Relaxed structures from a DFT study of an adlayer of OH on Cu(111)

They can include metastable forms and reference structures, such as a clean host or a free molecule. Learned potentials proposed many of the starting structures, and made any amorphous part.

A slab (Cu64H13O13), relaxed in rev-vdW-DF2 with the first 32 atoms held:
90
Lattice="10.2041 0 0 -5.102 8.837 0 0 0 22.5" pbc="T T F"
Cu 1.276 0.736 6
Cu 3.826 0.736 6
Cu 6.378 0.736 6
Cu 8.929 0.736 6
Cu 0 2.946 6
Cu 2.551 2.946 6
Cu 5.102 2.946 6
Cu 7.653 2.946 6
Cu -1.276 5.155 6
Cu 1.275 5.155 6
Cu 3.826 5.155 6
Cu 6.378 5.155 6
Cu -2.551 7.364 6
Cu 0 7.364 6
Cu 2.551 7.364 6
Cu 5.102 7.364 6
Cu 0 0 8.083
Cu 2.551 0 8.083
Cu 5.102 0 8.083
Cu 7.653 0 8.083
Cu -1.276 2.209 8.083
Cu 1.275 2.209 8.083
Cu 3.826 2.209 8.083
Cu 6.378 2.209 8.083
Cu -2.551 4.418 8.083
Cu 0 4.418 8.083
Cu 2.551 4.418 8.083
Cu 5.102 4.418 8.083
Cu -3.827 6.628 8.083
Cu -1.276 6.628 8.083
Cu 1.276 6.628 8.083
Cu 3.826 6.628 8.083
Cu -0.025 1.483 10.137
Cu 2.542 1.468 10.094
Cu -1.327 3.675 10.136
Cu 0.028 5.876 10.147
Cu 5.117 5.906 10.149
Cu -3.806 8.109 10.149
Cu -1.267 8.083 10.122
Cu 1.288 8.103 10.149
Cu 5.125 1.496 10.151
Cu 7.636 1.495 10.178
Cu 1.243 3.693 10.186
Cu 3.809 3.676 10.207
Cu -2.57 5.904 10.165
Cu 2.546 5.864 10.221
Cu 3.813 8.091 10.17
Cu 6.323 3.71 10.255
Cu 1.22 0.734 12.146
Cu 3.842 0.719 12.065
Cu -1.265 5.171 12.095
Cu 0.018 7.372 12.148
Cu 6.37 0.693 12.214
Cu 8.921 0.711 12.208
Cu 2.427 2.756 12.162
Cu -0.106 2.945 12.194
Cu 4.047 5.279 12.226
Cu 5.166 7.424 12.171
Cu 7.503 3.005 12.316
Cu 2.549 7.33 12.27
Cu -2.442 7.452 12.298
Cu 4.942 2.859 12.448
Cu 6.481 5.264 12.41
Cu 1.213 5.122 12.477
O 2.886 4.207 13.306
O 8.674 2.085 13.577
O 3.771 8.145 13.616
O -3.737 7.849 13.702
O 4.074 1.437 13.834
O 6.217 3.221 13.824
O 0.247 4.008 13.834
O -2.19 5.29 13.782
O 1.591 6.535 13.784
O 1.488 1.631 13.884
O 5.106 5.582 13.891
O -0.879 7.542 13.879
O 6.661 0.575 14.104
H 3.149 1.65 14.144
H 7.906 1.61 14.065
H 0.882 2.338 14.214
H 6.017 4.105 14.224
H -0.629 4.307 14.177
H -1.932 6.173 14.162
H 5.381 6.46 14.245
H 0.801 6.998 14.17
H 3.016 8.399 14.214
H -0.931 8.485 14.171
H -3.775 8.734 14.153
H 2.893 4.367 14.269
H 5.923 1.061 14.528

A slab (Cu64H13O13), relaxed in rev-vdW-DF2 with the first 32 atoms held:
90
Lattice="10.2041 0 0 -5.102 8.837 0 0 0 22.5" pbc="T T F"
Cu 1.276 0.736 6
Cu 3.826 0.736 6
Cu 6.378 0.736 6
Cu 8.929 0.736 6
Cu 0 2.946 6
Cu 2.551 2.946 6
Cu 5.102 2.946 6
Cu 7.653 2.946 6
Cu -1.276 5.155 6
Cu 1.275 5.155 6
Cu 3.826 5.155 6
Cu 6.378 5.155 6
Cu -2.551 7.364 6
Cu 0 7.364 6
Cu 2.551 7.364 6
Cu 5.102 7.364 6
Cu 0 0 8.083
Cu 2.551 0 8.083
Cu 5.102 0 8.083
Cu 7.653 0 8.083
Cu -1.276 2.209 8.083
Cu 1.275 2.209 8.083
Cu 3.826 2.209 8.083
Cu 6.378 2.209 8.083
Cu -2.551 4.418 8.083
Cu 0 4.418 8.083
Cu 2.551 4.418 8.083
Cu 5.102 4.418 8.083
Cu -3.827 6.628 8.083
Cu -1.276 6.628 8.083
Cu 1.276 6.628 8.083
Cu 3.826 6.628 8.083
Cu -0.044 1.459 10.105
Cu -1.319 3.692 10.119
Cu 1.279 3.658 10.127
Cu -2.579 5.904 10.133
Cu 0.004 5.905 10.123
Cu -3.843 8.113 10.109
Cu -1.256 8.085 10.15
Cu 2.564 1.484 10.151
Cu 5.113 1.485 10.174
Cu 7.632 1.495 10.231
Cu 3.817 3.676 10.236
Cu 6.39 3.701 10.214
Cu 2.582 5.889 10.154
Cu 5.109 5.886 10.188
Cu 1.272 8.1 10.194
Cu 3.796 8.107 10.196
Cu 1.205 0.739 12.091
Cu -0.134 2.884 12.069
Cu -1.327 5.215 12.106
Cu 1.267 5.195 12.084
Cu -2.578 7.408 12.137
Cu 3.804 0.631 12.173
Cu 5.114 7.432 12.186
Cu 6.366 0.703 12.256
Cu 8.891 0.723 12.302
Cu 5.247 3.009 12.252
Cu 3.946 5.252 12.29
Cu -0.031 7.322 12.344
Cu 2.531 7.33 12.289
Cu 2.268 2.868 12.367
Cu 6.424 5.206 12.37
Cu 7.639 2.968 12.495
O 3.856 2.206 13.279
O -0.033 4.313 13.374
O 2.583 4.508 13.453
O -3.766 7.716 13.703
O 3.696 8.112 13.692
O -1.111 8.257 13.74
O 1.296 1.575 13.844
O 8.83 2.064 13.832
O -2.296 5.472 13.8
O 1.252 6.751 13.781
O 5.094 5.459 13.886
O 6.299 3.116 13.975
H -0.671 4.54 14.094
H 2.151 5.086 14.124
H -3.721 8.631 14.09
O 6.385 0.531 14.21
H 0.395 1.826 14.165
H -2.507 6.361 14.171
H 5.354 6.352 14.216
H -0.335 8.707 14.184
H 3.809 2.208 14.253
H 6.063 4.01 14.325
H 2.98 8.501 14.254
H 8.136 1.711 14.428
H 1.218 7.555 14.352
H 6.213 1.455 14.516

A slab (Cu64H13O13), relaxed in rev-vdW-DF2 with the first 32 atoms held:
90
Lattice="10.2041 0 0 -5.102 8.837 0 0 0 22.5" pbc="T T F"
Cu 1.276 0.736 6
Cu 3.826 0.736 6
Cu 6.378 0.736 6
Cu 8.929 0.736 6
Cu 0 2.946 6
Cu 2.551 2.946 6
Cu 5.102 2.946 6
Cu 7.653 2.946 6
Cu -1.276 5.155 6
Cu 1.275 5.155 6
Cu 3.826 5.155 6
Cu 6.378 5.155 6
Cu -2.551 7.364 6
Cu 0 7.364 6
Cu 2.551 7.364 6
Cu 5.102 7.364 6
Cu 0 0 8.083
Cu 2.551 0 8.083
Cu 5.102 0 8.083
Cu 7.653 0 8.083
Cu -1.276 2.209 8.083
Cu 1.275 2.209 8.083
Cu 3.826 2.209 8.083
Cu 6.378 2.209 8.083
Cu -2.551 4.418 8.083
Cu 0 4.418 8.083
Cu 2.551 4.418 8.083
Cu 5.102 4.418 8.083
Cu -3.827 6.628 8.083
Cu -1.276 6.628 8.083
Cu 1.276 6.628 8.083
Cu 3.826 6.628 8.083
Cu 2.546 1.465 10.086
Cu 5.114 5.915 10.148
Cu -1.256 8.073 10.146
Cu 3.823 8.084 10.131
Cu -0.027 1.491 10.151
Cu 5.134 1.501 10.159
Cu 7.629 1.485 10.172
Cu -1.331 3.668 10.155
Cu 1.234 3.685 10.172
Cu 3.829 3.684 10.178
Cu 6.315 3.726 10.222
Cu -2.583 5.912 10.176
Cu 0.016 5.87 10.165
Cu 2.541 5.851 10.213
Cu -3.795 8.128 10.154
Cu 1.284 8.086 10.162
Cu 3.848 0.722 12.066
Cu 2.504 2.809 12.095
Cu -1.309 5.161 12.106
Cu 8.926 0.629 12.169
Cu 6.363 0.68 12.218
Cu 1.234 0.795 12.176
Cu 4.058 5.246 12.223
Cu 2.661 7.325 12.224
Cu -0.002 7.355 12.22
Cu 5.174 7.426 12.151
Cu -0.023 2.988 12.255
Cu 7.383 3.003 12.253
Cu -2.487 7.494 12.332
Cu 1.139 5.069 12.435
Cu 6.466 5.267 12.456
Cu 4.959 2.858 12.556
O 8.742 2.165 13.304
O 2.805 4.271 13.288
O 1.402 6.683 13.544
O -3.867 7.785 13.716
O 3.69 8.215 13.696
O 3.961 1.58 13.792
O -2.187 5.266 13.814
O -1.107 7.656 13.836
O 5.083 5.483 13.917
O 1.418 1.551 13.981
O 6.302 3.093 13.951
O 0.305 4.023 13.981
O 6.47 0.38 14.106
H 2.994 1.703 14.071
H 2.87 8.631 14.128
H -1.986 6.161 14.194
H 1.113 7.399 14.171
H -1.029 8.581 14.173
H -3.92 8.673 14.164
H 8.53 2.128 14.257
H 0.921 2.355 14.277
H 6.109 3.979 14.338
H -0.572 4.375 14.26
H 2.886 4.357 14.257
H 5.319 6.38 14.255
H 6.149 1.199 14.538

A slab (Cu64H13O13), relaxed in rev-vdW-DF2 with the first 32 atoms held:
90
Lattice="10.2041 0 0 -5.102 8.837 0 0 0 22.5" pbc="T T F"
Cu 1.276 0.736 6
Cu 3.826 0.736 6
Cu 6.378 0.736 6
Cu 8.929 0.736 6
Cu 0 2.946 6
Cu 2.551 2.946 6
Cu 5.102 2.946 6
Cu 7.653 2.946 6
Cu -1.276 5.155 6
Cu 1.275 5.155 6
Cu 3.826 5.155 6
Cu 6.378 5.155 6
Cu -2.551 7.364 6
Cu 0 7.364 6
Cu 2.551 7.364 6
Cu 5.102 7.364 6
Cu 0 0 8.083
Cu 2.551 0 8.083
Cu 5.102 0 8.083
Cu 7.653 0 8.083
Cu -1.276 2.209 8.083
Cu 1.275 2.209 8.083
Cu 3.826 2.209 8.083
Cu 6.378 2.209 8.083
Cu -2.551 4.418 8.083
Cu 0 4.418 8.083
Cu 2.551 4.418 8.083
Cu 5.102 4.418 8.083
Cu -3.827 6.628 8.083
Cu -1.276 6.628 8.083
Cu 1.276 6.628 8.083
Cu 3.826 6.628 8.083
Cu -0.034 1.47 10.149
Cu 5.093 1.481 10.147
Cu -2.534 5.906 10.135
Cu -3.868 8.1 10.126
Cu -1.284 8.101 10.111
Cu 1.288 8.095 10.127
Cu 2.551 1.473 10.169
Cu 7.656 1.493 10.205
Cu -1.299 3.699 10.187
Cu 1.272 3.679 10.152
Cu 3.827 3.677 10.182
Cu 6.386 3.686 10.156
Cu 0.005 5.875 10.163
Cu 2.546 5.884 10.181
Cu 5.079 5.908 10.174
Cu 3.807 8.114 10.215
Cu 1.221 0.685 12.142
Cu 6.401 5.211 12.123
Cu -2.624 7.411 12.125
Cu 0.001 7.363 12.118
Cu 3.835 0.575 12.204
Cu 6.326 0.717 12.154
Cu -0.041 2.958 12.159
Cu 2.464 3.01 12.243
Cu 5.236 3.028 12.226
Cu 2.508 7.335 12.235
Cu 3.873 5.144 12.252
Cu 1.226 5.182 12.267
Cu -1.272 5.255 12.307
Cu 5.059 7.383 12.325
Cu 8.838 0.763 12.389
Cu 7.675 2.999 12.398
O 3.895 2.124 13.288
O 1.268 2.001 13.537
O 2.594 4.558 13.625
O 7.332 0.862 13.749
O -2.654 5.465 13.704
O 4.944 5.955 13.704
O -1.111 3.052 13.82
O 0.058 5.449 13.833
O -0.2 8.216 13.825
O 4.769 8.709 13.816
O 6.242 3.219 13.899
O -2.784 8.051 13.957
H 0.478 2.16 14.111
H -2.761 6.385 14.09
O 2.538 7.084 14.148
H 7.085 1.731 14.166
H -0.971 3.949 14.21
H 6.543 4.104 14.219
H 2.381 5.387 14.153
H 0.006 6.378 14.169
H -1.13 8.217 14.188
H 4.018 2.225 14.251
H 4.208 6.273 14.284
H 3.995 8.3 14.285
H -3.655 8.392 14.268
H 1.901 7.728 14.521
